Relaxed structures from a DFT study of an O vacancy holding one H in amorphous InGaZnO4

They can include metastable forms and reference structures, such as a clean host or a free molecule. Learned potentials proposed many of the starting structures, and made any amorphous part.

A periodic cell (Ga24HIn24O95Zn24, charge +1), relaxed in r2SCAN:
168
Lattice="12.747 0 0 0 12.747 0 0 0 12.747" pbc="T T T"
O 2.642 4.358 0.036
In 8.761 1.76 0.126
O 6.851 2.904 0.103
O 9.929 3.472 0.238
O 3.789 7.055 0.155
In 7.046 10.158 0.161
O 6.764 5.705 0.341
O 10.438 6.907 0.263
O 8.231 12.194 0.279
Zn 5.125 2.025 0.487
O 5.989 8.355 0.548
Ga 10.012 11.461 0.573
In 3.332 11.633 0.618
O 11.248 0.113 0.674
O 9.035 9.562 0.695
In 0.187 3.209 0.797
O 0.975 6.695 1.126
O 1.5 12.616 1.118
Zn 3.882 8.732 1.285
O 12.485 10.29 1.397
O 3.964 0.817 1.474
Zn 6.981 7.142 1.653
Zn 3.405 4.042 1.771
Zn 6.745 4.225 1.77
Zn 10.116 3.982 2.047
Ga 10.376 6.967 2.068
Zn 12.435 12.212 2.141
O 8.287 1.643 2.165
O 1.793 2.967 2.212
O 5.099 3.251 2.174
Ga 2.204 1.13 2.339
O 11.603 2.734 2.369
O 6.99 10.338 2.409
O 3.841 10.482 2.381
O 9.668 11.416 2.515
In 7.795 12.418 2.464
O 11.185 5.485 2.701
O 8.572 7.235 2.68
In 8.947 9.382 2.872
O 8.318 4.332 2.956
O 3.467 7.807 2.969
O 10.932 8.448 2.993
In 1.526 6.873 3.103
Ga 12.386 9.55 3.069
Zn 5.097 1.571 3.213
O 6.199 6.106 3.178
Ga 5.411 10.702 3.318
O 0.607 0.849 3.432
O 3.028 5.212 3.381
O 5.919 12.498 3.588
Ga 4.478 6.448 3.695
O 1.123 8.835 3.926
O 12.027 11.14 3.928
O 3.248 1.527 3.96
Ga 12 2.147 4.058
In 8.505 2.44 4.095
Ga 7.995 5.855 4.071
Zn 2.928 9.7 4.145
In 2.288 3.459 4.468
O 8.383 0.249 4.578
In 10.116 11.742 4.625
O 6.517 2.086 4.833
In 11.316 5.325 4.753
O 0.469 6.311 4.847
O 4.903 9.717 4.772
O 10.214 3.385 4.862
O 9.022 9.862 4.874
Zn 0.438 12.348 4.902
O 0.28 3.442 5.02
O 2.35 11.557 5.026
O 11.235 0.825 5.103
O 9.494 6.448 5.095
Ga 6.661 0.24 5.404
Ga 3.234 0.384 5.415
H 7.148 7.918 5.375
O 7.303 4.879 5.548
O 4.523 6.914 5.465
Zn 5.775 3.657 5.649
O 3.905 3.679 5.752
Ga 5.694 8.374 5.777
In 9.609 8.275 6.116
O 11.619 8.972 6.123
O 4.878 12.724 6.054
In 0.618 7.909 6.154
O 2.264 1.389 6.616
Zn 3.737 5.57 6.574
O 2.251 9.107 6.641
Zn 9.793 3.706 6.762
Zn 1.857 10.938 6.839
O 10.175 11.645 6.75
O 0.175 12.087 6.833
O 11.453 4.931 6.87
Ga 0.242 3.839 6.997
O 1.946 4.572 7.066
O 7.139 12.205 7.1
Zn 11.774 10.534 7.18
In 10.965 0.798 7.285
Ga 7.224 5.32 7.335
O 5.488 4.737 7.535
O 5.537 8.826 7.548
O 9.34 2.002 7.591
O 12.562 2.146 7.605
Ga 8.616 11.295 7.68
In 3.24 2.916 7.823
O 8.432 9.435 7.766
Ga 1.111 0.664 7.981
O 10.162 7.23 7.996
O 8.71 4.596 8.13
In 5.222 12.365 8.065
O 3.416 6.82 8.197
O 0.339 7.185 8.267
In 3.607 8.925 8.253
O 4.751 1.648 8.428
Ga 11.603 5.985 8.518
O 2.223 11.936 8.461
O 7.039 6.703 8.651
O 0.119 4.49 8.975
Zn 9.979 8.999 8.958
In 1.802 5.719 9.079
O 11.675 9.947 9.057
In 5.037 5.937 9.225
O 4.614 10.703 9.194
O 11.938 0.322 9.269
O 1.811 1.863 9.321
In 6.84 8.859 9.271
O 9.386 11.612 9.324
O 3.401 4.351 9.429
In 8.793 2.724 9.484
In 8.931 6.287 9.587
Zn 0.28 8.562 9.733
O 2.153 9.361 9.768
In 12.581 2.514 9.912
O 6.784 3.215 10.005
O 6.13 0.11 10.085
Ga 5.577 1.883 10.052
Ga 2.043 11.205 10.144
Ga 11.255 11.523 10.075
O 10.695 3.154 10.223
O 10.922 6.022 10.28
O 8.803 8.268 10.389
O 5.116 7.843 10.479
O 6.93 10.407 10.749
Zn 8.092 12.17 10.67
Ga 5.185 11.411 10.842
O 8.724 1.212 10.922
O 1.902 6.733 10.939
O 8.64 4.812 11.021
Zn 2.539 1.321 11.056
O 5.345 5.208 11.15
O 0.449 11.347 11.109
Zn 3.139 8.352 11.236
O 3.232 12.195 11.185
Zn 3.727 4.013 11.267
O 4.311 2.151 11.424
Ga 10.535 4.486 11.513
O 12.331 8.405 11.549
Ga 6.979 4.314 11.629
O 10.505 10.797 11.625
O 0.722 1.914 11.864
In 10.211 8.686 11.923
O 12.315 4.665 12.234
Ga 5.484 6.868 12.16
Zn 0.112 0.098 12.335
Zn 12.303 6.605 12.37
Zn 0.63 9.78 12.551
Ga 2.216 6.127 12.654
O 2.627 9.648 12.663
O 5.287 11.28 12.661

A periodic cell (Ga24HIn24O95Zn24, charge +1), relaxed in HSE06:
168
Lattice="12.747 0 0 0 12.747 0 0 0 12.747" pbc="T T T"
O 2.68 4.372 0.034
In 8.722 1.779 0.125
O 6.839 2.917 0.097
O 3.789 7.072 0.118
O 9.905 3.467 0.24
In 7.037 10.163 0.155
O 6.745 5.71 0.335
O 10.435 6.944 0.283
O 8.22 12.205 0.288
Zn 5.107 2.032 0.481
O 5.994 8.361 0.54
Ga 9.992 11.479 0.562
In 3.341 11.63 0.611
O 11.265 0.084 0.683
O 9.023 9.582 0.687
In 0.185 3.193 0.791
O 0.993 6.676 1.141
O 1.523 12.622 1.103
Zn 3.883 8.732 1.277
O 12.549 10.273 1.429
O 3.974 0.804 1.486
Zn 6.97 7.137 1.653
Zn 3.391 4.043 1.787
Zn 6.732 4.229 1.767
Zn 10.12 3.987 2.043
Ga 10.355 6.981 2.084
Zn 12.458 12.182 2.133
O 8.272 1.641 2.161
O 1.788 2.954 2.194
O 5.091 3.243 2.166
Ga 2.212 1.129 2.332
O 11.616 2.744 2.369
O 6.992 10.35 2.405
O 3.856 10.485 2.376
O 9.662 11.42 2.514
In 7.802 12.419 2.467
O 11.151 5.499 2.719
O 8.557 7.258 2.686
In 8.944 9.398 2.865
O 8.304 4.337 2.958
O 3.458 7.786 2.95
O 10.921 8.466 2.985
In 1.524 6.87 3.116
Ga 12.387 9.542 3.09
Zn 5.092 1.566 3.213
O 6.186 6.111 3.184
Ga 5.419 10.706 3.321
O 0.618 0.831 3.419
O 3.019 5.205 3.406
O 5.934 12.498 3.594
Ga 4.469 6.45 3.705
O 1.129 8.825 3.936
O 12.018 11.131 3.939
O 3.242 1.534 3.968
Ga 12.035 2.132 4.039
In 8.507 2.442 4.079
Ga 7.985 5.858 4.073
Zn 2.927 9.714 4.117
In 2.306 3.456 4.491
O 8.392 0.258 4.567
In 10.116 11.749 4.617
O 6.537 2.093 4.84
In 11.293 5.328 4.759
O 0.44 6.326 4.843
O 4.901 9.714 4.763
O 10.184 3.401 4.866
O 9.039 9.862 4.866
Zn 0.442 12.336 4.895
O 0.303 3.42 5.016
O 2.362 11.564 5.032
O 11.237 0.836 5.088
O 9.488 6.464 5.087
Ga 6.673 0.25 5.399
Ga 3.242 0.39 5.423
H 7.138 7.928 5.38
O 4.507 6.92 5.468
O 7.292 4.911 5.56
Zn 5.789 3.654 5.672
O 3.914 3.671 5.775
Ga 5.677 8.377 5.785
In 9.617 8.279 6.105
O 11.62 8.96 6.143
O 4.89 12.74 6.055
In 0.611 7.902 6.167
O 2.273 1.377 6.632
Zn 3.752 5.565 6.594
O 2.221 9.1 6.686
O 10.171 11.66 6.738
Zn 9.788 3.703 6.769
Zn 1.861 10.942 6.837
O 0.172 12.085 6.821
O 11.46 4.919 6.863
Ga 0.246 3.83 6.991
O 1.946 4.557 7.065
O 7.147 12.206 7.09
Zn 11.761 10.541 7.178
In 10.973 0.8 7.266
Ga 7.234 5.336 7.345
O 5.499 4.761 7.55
O 9.364 2 7.612
O 12.563 2.14 7.6
O 5.529 8.815 7.561
Ga 8.622 11.294 7.673
In 3.227 2.906 7.837
O 8.439 9.438 7.761
Ga 1.101 0.654 7.983
O 10.16 7.213 7.986
O 8.706 4.592 8.139
In 5.244 12.381 8.057
O 3.412 6.82 8.216
O 0.337 7.169 8.271
In 3.604 8.923 8.26
O 4.748 1.65 8.436
Ga 11.605 5.971 8.513
O 2.186 11.925 8.472
O 7.058 6.71 8.661
Zn 9.985 8.975 8.944
O 0.125 4.479 8.969
In 1.8 5.709 9.082
O 11.668 9.943 9.053
In 5.043 5.957 9.222
O 4.601 10.733 9.166
O 11.936 0.313 9.253
O 1.8 1.859 9.318
In 6.856 8.848 9.266
O 9.383 11.621 9.313
O 3.398 4.353 9.419
In 8.806 2.712 9.492
In 8.944 6.28 9.591
Zn 0.279 8.557 9.738
O 2.163 9.357 9.777
In 12.577 2.504 9.896
O 6.804 3.197 10.012
O 6.131 0.11 10.079
Ga 5.583 1.883 10.052
Ga 11.246 11.517 10.063
O 10.7 3.134 10.236
Ga 2.04 11.199 10.15
O 10.921 5.992 10.267
O 8.826 8.26 10.387
O 5.136 7.844 10.469
O 6.923 10.395 10.737
Zn 8.09 12.176 10.658
Ga 5.185 11.405 10.82
O 8.716 1.217 10.936
O 1.887 6.715 10.941
Zn 2.539 1.317 11.046
O 8.643 4.822 11.027
O 5.364 5.218 11.127
O 0.447 11.342 11.108
Zn 3.127 8.343 11.241
O 3.228 12.192 11.183
Zn 3.749 4.024 11.256
O 4.313 2.155 11.414
Ga 10.536 4.47 11.515
Ga 6.984 4.32 11.621
O 12.319 8.405 11.554
O 10.498 10.805 11.621
O 0.708 1.919 11.854
In 10.207 8.701 11.93
Ga 5.49 6.879 12.147
Zn 0.118 0.096 12.332
O 12.291 4.665 12.273
Zn 12.292 6.61 12.41
Zn 0.631 9.78 12.55
O 5.282 11.271 12.636
Ga 2.222 6.124 12.653
O 2.634 9.656 12.664

A periodic cell (Ga24HIn24O95Zn24, charge -1), relaxed in r2SCAN:
168
Lattice="12.747 0 0 0 12.747 0 0 0 12.747" pbc="T T T"
In 8.663 1.763 0.145
O 6.787 2.95 0.082
O 3.778 7.095 0.105
O 10.034 3.343 0.168
In 7.088 10.156 0.238
O 6.799 5.743 0.291
O 8.21 12.27 0.271
Zn 5.054 2.04 0.499
O 10.436 7.109 0.468
O 6.029 8.338 0.59
In 3.28 11.653 0.577
O 11.274 0.063 0.673
In 0.024 3.113 0.744
O 9.053 9.677 0.696
Ga 9.971 11.434 0.65
O 1.021 6.69 1.11
O 1.438 12.562 1.129
Zn 3.884 8.752 1.255
O 12.386 10.116 1.445
O 3.876 0.821 1.466
Zn 7.09 7.095 1.629
Zn 3.273 3.989 1.775
Zn 6.679 4.234 1.758
Zn 10.116 4.024 1.943
O 1.671 2.936 2.055
O 5.025 3.265 2.133
O 8.086 1.655 2.177
Zn 12.377 12.123 2.158
Ga 2.118 1.154 2.331
Ga 10.347 7.148 2.283
O 3.712 10.502 2.338
O 11.513 2.7 2.361
O 6.855 10.378 2.524
O 9.693 11.61 2.54
In 7.786 12.39 2.508
O 11.164 5.511 2.597
O 8.354 4.274 2.817
O 8.521 7.265 2.871
O 3.567 7.702 2.857
In 1.613 6.874 3.073
O 6.256 5.929 3.153
Ga 12.364 9.47 3.168
Zn 5.071 1.685 3.275
Ga 5.218 10.869 3.301
O 0.552 0.833 3.414
O 3.047 5.139 3.427
O 11.175 8.161 3.535
Ga 4.544 6.36 3.626
O 5.833 12.595 3.578
O 1.216 8.812 3.913
O 12.05 11.098 3.944
O 3.182 1.651 3.973
Ga 11.917 2.097 4.04
In 7.611 8.947 3.993
In 8.461 2.437 4.089
Ga 8.108 5.658 4.057
Zn 2.812 9.85 4.144
O 8.334 0.198 4.621
In 11.523 5.145 4.6
In 10.089 11.645 4.583
In 2.316 3.563 4.724
O 10.26 3.268 4.783
O 0.629 6.244 4.834
O 4.663 9.959 4.806
O 6.473 2.077 4.862
Zn 0.365 12.383 4.932
O 0.233 3.416 4.964
O 9.685 6.187 5.01
O 9.198 9.723 5.005
O 2.285 11.644 5.005
O 11.242 0.743 5.122
Ga 6.614 0.258 5.428
Ga 3.2 0.443 5.389
O 4.573 6.966 5.356
O 7.647 4.54 5.517
Ga 5.592 8.538 5.622
In 10.151 8.045 5.778
Zn 5.971 3.601 5.925
O 4.065 3.698 5.885
O 4.822 0.004 6.071
In 0.828 7.836 6.149
O 11.927 9.025 6.15
H 7.629 7.099 6.346
O 2.217 1.406 6.607
Zn 9.624 3.875 6.604
Zn 3.985 5.604 6.558
O 2.358 9.124 6.653
O 10.152 11.648 6.746
O 11.463 4.928 6.813
Zn 1.889 10.936 6.826
O 1.914 4.435 6.909
O 0.213 12.04 6.86
Ga 0.184 3.794 7.008
Ga 7.432 5.772 7.142
O 7.097 12.262 7.128
Zn 11.754 10.561 7.225
In 10.856 0.841 7.271
O 5.754 4.988 7.414
O 5.556 8.779 7.443
O 9.283 2.133 7.516
O 12.52 2.103 7.581
Ga 8.596 11.382 7.74
In 3.215 2.87 7.827
O 10.255 7.276 7.865
Ga 1.069 0.618 7.989
O 8.32 9.6 7.971
O 8.714 4.782 8.108
O 3.466 6.767 8.134
In 5.174 12.363 8.085
O 0.396 7.151 8.248
In 3.677 8.888 8.274
O 4.789 1.669 8.418
Ga 11.609 5.982 8.442
O 2.306 11.946 8.453
Zn 9.944 8.969 8.842
O 0.172 4.46 8.937
O 7.046 6.814 8.947
In 1.844 5.701 9.035
O 11.635 9.943 9.076
O 12.023 0.307 9.239
In 5.139 5.93 9.199
O 4.721 10.639 9.213
O 1.821 1.848 9.299
O 3.475 4.348 9.347
In 6.816 8.926 9.299
O 9.439 11.921 9.296
In 8.736 2.839 9.416
In 8.957 6.325 9.638
Zn 0.26 8.531 9.744
O 2.151 9.351 9.719
In 12.583 2.473 9.872
O 6.705 3.308 9.952
O 6.104 0.108 10.1
Ga 5.602 1.885 10.062
O 10.695 3.111 10.128
Ga 2.052 11.184 10.128
Ga 11.239 11.549 10.054
O 10.941 5.966 10.202
O 8.937 8.288 10.413
O 5.037 7.918 10.477
Zn 8.143 12.224 10.731
O 6.989 10.441 10.823
O 8.537 1.359 10.899
O 1.93 6.723 10.874
Ga 5.246 11.383 10.88
Zn 2.531 1.312 11.047
O 8.67 4.759 11.018
O 0.473 11.304 11.104
Zn 3.757 4.025 11.214
O 5.33 5.257 11.151
Zn 3.129 8.369 11.213
O 3.246 12.187 11.161
O 4.298 2.152 11.405
Ga 10.568 4.417 11.432
Ga 6.967 4.343 11.605
O 12.331 8.365 11.563
O 10.491 10.896 11.606
O 0.684 1.874 11.813
In 10.231 8.791 11.968
Ga 5.48 6.919 12.142
O 12.279 4.689 12.238
Zn 0.099 0.042 12.325
Ga 2.222 6.13 12.592
Zn 12.217 6.615 12.569
Zn 0.607 9.739 12.591
O 2.594 9.653 12.64
O 2.698 4.386 12.725
O 5.263 11.217 12.701

A periodic cell (Ga24HIn24O95Zn24, charge -1), relaxed in HSE06:
168
Lattice="12.747 0 0 0 12.747 0 0 0 12.747" pbc="T T T"
In 8.636 1.774 0.141
O 6.778 2.956 0.075
O 3.787 7.116 0.08
O 10.006 3.34 0.169
In 7.079 10.155 0.222
O 6.781 5.741 0.29
O 8.203 12.279 0.267
Zn 5.034 2.048 0.495
O 10.447 7.15 0.5
O 6.045 8.338 0.579
Ga 9.956 11.448 0.636
In 3.293 11.647 0.577
O 11.285 0.04 0.679
In 0.004 3.092 0.725
O 9.038 9.7 0.662
O 1.041 6.668 1.133
O 1.458 12.555 1.116
Zn 3.881 8.748 1.258
O 3.887 0.804 1.488
O 12.43 10.103 1.468
Zn 7.077 7.083 1.635
Zn 3.251 3.982 1.8
Zn 6.664 4.235 1.757
Zn 10.112 4.026 1.943
O 1.662 2.903 1.982
O 5.015 3.255 2.128
Zn 12.394 12.095 2.148
O 8.083 1.637 2.168
Ga 2.119 1.148 2.318
Ga 10.335 7.152 2.309
O 3.731 10.499 2.338
O 11.515 2.704 2.352
O 6.862 10.375 2.531
O 9.683 11.6 2.534
In 7.79 12.38 2.502
O 11.142 5.514 2.616
O 8.341 4.266 2.825
O 3.562 7.66 2.837
O 8.507 7.27 2.883
In 1.615 6.867 3.094
O 6.245 5.923 3.158
Ga 12.374 9.463 3.183
Zn 5.056 1.672 3.269
Ga 5.23 10.861 3.308
O 0.558 0.824 3.399
O 3.035 5.118 3.465
O 11.172 8.17 3.543
Ga 4.537 6.345 3.636
O 5.843 12.588 3.583
O 1.229 8.807 3.916
O 3.168 1.671 3.985
Ga 11.935 2.092 4.018
In 7.611 8.95 4.009
O 12.041 11.089 3.951
In 8.469 2.42 4.063
Ga 8.111 5.652 4.061
Zn 2.809 9.878 4.13
O 8.338 0.194 4.606
In 11.518 5.131 4.604
In 10.086 11.641 4.569
O 10.239 3.266 4.778
In 2.327 3.564 4.785
O 0.607 6.266 4.84
O 4.662 9.951 4.804
O 6.497 2.084 4.857
O 0.234 3.415 4.945
Zn 0.362 12.38 4.92
O 9.693 6.192 5
O 9.202 9.716 5.004
O 2.294 11.659 5.011
O 11.24 0.748 5.098
Ga 6.621 0.268 5.414
Ga 3.204 0.458 5.398
O 4.569 6.964 5.357
O 7.641 4.57 5.534
Ga 5.586 8.534 5.629
In 10.165 8.041 5.761
Zn 5.985 3.605 5.932
O 4.082 3.692 5.928
O 4.83 0.024 6.073
In 0.824 7.837 6.164
O 11.928 9.015 6.16
H 7.652 7.117 6.359
O 2.224 1.405 6.622
Zn 9.61 3.875 6.603
Zn 4.005 5.609 6.581
O 2.337 9.125 6.681
O 10.143 11.665 6.733
O 11.463 4.917 6.81
Zn 1.89 10.947 6.823
O 0.206 12.045 6.844
O 1.909 4.404 6.884
Ga 0.18 3.79 7.013
O 7.104 12.271 7.114
In 10.86 0.851 7.236
Ga 7.444 5.782 7.151
Zn 11.743 10.57 7.211
O 5.764 5.017 7.433
O 9.301 2.134 7.531
O 5.542 8.772 7.453
O 12.515 2.098 7.571
Ga 8.598 11.39 7.735
In 3.208 2.865 7.849
O 10.262 7.275 7.846
Ga 1.055 0.612 7.988
O 8.313 9.616 7.978
O 8.714 4.784 8.119
In 5.202 12.381 8.078
O 3.454 6.772 8.15
O 0.397 7.141 8.252
In 3.67 8.893 8.275
O 4.779 1.664 8.437
Ga 11.606 5.98 8.43
O 2.264 11.941 8.463
Zn 9.938 8.956 8.832
O 0.186 4.451 8.927
O 7.063 6.829 8.96
In 1.838 5.705 9.059
O 11.625 9.948 9.062
O 12.011 0.303 9.222
In 5.144 5.969 9.195
O 4.698 10.676 9.187
O 1.806 1.847 9.295
O 3.464 4.359 9.338
In 6.824 8.923 9.29
O 9.426 11.917 9.295
In 8.749 2.831 9.421
In 8.965 6.322 9.643
Zn 0.252 8.541 9.746
O 2.161 9.35 9.725
In 12.572 2.461 9.857
O 6.727 3.288 9.961
Ga 11.221 11.548 10.036
O 6.109 0.109 10.101
Ga 5.607 1.884 10.069
O 10.699 3.102 10.14
Ga 2.053 11.182 10.134
O 10.939 5.942 10.18
O 8.968 8.277 10.416
O 5.045 7.925 10.466
Zn 8.137 12.231 10.73
O 6.969 10.425 10.808
O 8.545 1.364 10.903
O 1.925 6.711 10.89
Ga 5.24 11.381 10.863
Zn 2.528 1.31 11.036
O 8.673 4.775 11.028
O 5.356 5.273 11.122
O 0.479 11.299 11.103
Zn 3.784 4.042 11.204
Zn 3.126 8.366 11.217
O 3.243 12.187 11.165
O 4.295 2.159 11.398
Ga 10.563 4.409 11.435
Ga 6.974 4.346 11.6
O 12.328 8.364 11.569
O 10.501 10.901 11.6
O 0.66 1.873 11.796
In 10.238 8.801 11.971
Ga 5.488 6.928 12.132
Zn 0.102 0.033 12.322
O 12.25 4.691 12.269
Ga 2.239 6.133 12.606
Zn 12.217 6.622 12.614
Zn 0.612 9.742 12.589
O 2.603 9.66 12.645
O 2.757 4.412 12.732
O 5.264 11.215 12.683

A periodic cell (Ga24HIn24O95Zn24, charge +1), relaxed in r2SCAN:
168
Lattice="12.747 0 0 0 12.747 0 0 0 12.747" pbc="T T T"
O 2.583 4.36 0.05
In 8.733 1.798 0.123
O 6.837 2.922 0.107
In 7.042 10.176 0.143
O 9.931 3.483 0.246
O 6.797 5.731 0.324
O 3.826 6.995 0.288
O 10.456 6.969 0.299
O 8.245 12.24 0.283
Zn 5.116 2.038 0.49
Ga 10.012 11.5 0.547
O 5.996 8.381 0.557
In 3.36 11.624 0.63
O 11.287 0.095 0.692
O 9.051 9.626 0.652
In 0.261 3.241 0.791
O 0.981 6.734 1.135
O 1.532 12.618 1.11
Zn 3.873 8.72 1.319
O 12.54 10.27 1.417
O 3.985 0.816 1.489
Zn 6.975 7.156 1.658
Zn 3.414 4.081 1.773
Zn 6.738 4.257 1.767
Zn 10.149 3.999 2.047
Ga 10.377 6.985 2.105
Zn 12.492 12.191 2.13
O 8.296 1.671 2.172
O 1.826 2.969 2.235
O 5.098 3.269 2.169
Ga 2.232 1.131 2.345
O 11.652 2.764 2.355
O 7.01 10.359 2.412
O 3.858 10.47 2.387
O 9.657 11.429 2.536
In 7.777 12.452 2.451
O 11.217 5.511 2.696
O 8.568 7.276 2.682
In 8.947 9.405 2.783
O 8.33 4.372 2.933
O 3.448 7.845 3.049
O 10.888 8.503 3.023
In 1.522 6.876 3.124
Ga 12.387 9.553 3.092
Zn 5.099 1.593 3.222
O 6.194 6.1 3.163
Ga 5.414 10.69 3.337
O 0.626 0.833 3.424
O 3.039 5.233 3.394
O 5.92 12.498 3.592
Ga 4.489 6.476 3.73
O 3.256 1.529 3.976
Ga 12.046 2.163 4.034
O 1.092 8.829 3.973
O 12.019 11.145 3.952
In 8.474 2.506 4.093
Ga 7.973 5.868 4.079
Zn 2.981 9.623 4.251
In 2.313 3.474 4.477
O 8.375 0.281 4.57
In 10.159 11.906 4.574
In 11.341 5.296 4.75
O 6.497 2.1 4.826
O 5.005 9.676 4.797
O 10.213 3.394 4.855
O 0.466 6.305 4.861
O 8.921 9.864 4.887
Zn 0.478 12.34 4.904
O 0.295 3.458 5.015
O 2.372 11.54 5.04
O 11.283 0.881 5.12
O 9.518 6.414 5.058
H 8 9.988 5.17
Ga 6.649 0.263 5.399
Ga 3.231 0.383 5.428
O 7.346 4.832 5.549
O 4.614 6.905 5.497
Zn 5.785 3.654 5.718
O 3.91 3.675 5.783
Ga 5.935 8.302 5.782
In 0.545 7.927 6.146
O 11.485 8.926 6.116
O 4.88 12.738 6.058
In 9.496 8.133 6.215
O 2.239 1.377 6.617
Zn 3.763 5.581 6.583
O 2.233 9.094 6.592
O 10.152 11.679 6.685
Zn 9.771 3.732 6.752
O 0.16 12.06 6.826
O 11.453 4.934 6.889
Zn 1.845 10.927 6.853
Ga 0.244 3.85 6.998
O 1.944 4.581 7.072
Zn 11.718 10.522 7.119
O 7.142 12.185 7.074
In 10.961 0.82 7.307
Ga 7.236 5.405 7.315
O 5.519 4.77 7.536
O 9.334 2.024 7.595
O 12.562 2.164 7.612
O 5.592 8.827 7.556
Ga 8.64 11.342 7.702
In 3.213 2.909 7.828
O 8.47 9.474 7.783
Ga 1.088 0.653 7.994
O 8.704 4.635 8.127
O 10.157 7.205 8.06
In 5.227 12.368 8.061
O 3.437 6.824 8.202
In 3.635 8.927 8.177
O 0.327 7.193 8.27
O 4.745 1.655 8.418
O 2.226 11.941 8.455
Ga 11.609 5.968 8.556
O 7.038 6.719 8.72
O 0.136 4.508 9.001
Zn 10.004 9 8.975
O 11.687 9.962 9.025
In 1.817 5.742 9.076
O 4.624 10.71 9.194
O 11.996 0.327 9.252
O 1.818 1.861 9.322
In 5.043 5.926 9.251
In 6.839 8.874 9.291
O 9.435 11.709 9.307
O 3.401 4.35 9.431
In 8.78 2.775 9.483
In 8.926 6.289 9.639
Zn 0.301 8.584 9.717
O 2.175 9.361 9.722
In 12.603 2.533 9.917
Ga 5.562 1.905 10.042
O 6.756 3.245 9.996
O 6.136 0.135 10.073
Ga 2.07 11.195 10.132
Ga 11.309 11.531 10.063
O 10.708 3.147 10.219
O 10.922 6.016 10.321
O 8.82 8.29 10.405
O 5.105 7.845 10.528
Zn 8.102 12.212 10.65
O 6.954 10.444 10.742
Ga 5.19 11.441 10.835
O 8.7 1.258 10.919
O 1.98 6.75 10.947
O 8.64 4.769 11.018
Zn 2.547 1.311 11.053
O 0.472 11.341 11.103
O 5.307 5.204 11.187
Zn 3.186 8.376 11.194
O 3.245 12.189 11.187
Zn 3.683 4.016 11.28
O 4.303 2.16 11.426
Ga 10.553 4.467 11.519
O 12.359 8.408 11.537
Ga 6.959 4.324 11.627
O 10.525 10.827 11.603
O 0.74 1.917 11.865
In 10.246 8.715 11.916
O 12.323 4.677 12.246
Ga 5.476 6.87 12.19
Zn 0.14 0.098 12.332
Zn 12.299 6.613 12.396
O 2.665 9.628 12.647
Zn 0.668 9.762 12.556
Ga 2.233 6.157 12.673
O 5.313 11.327 12.656
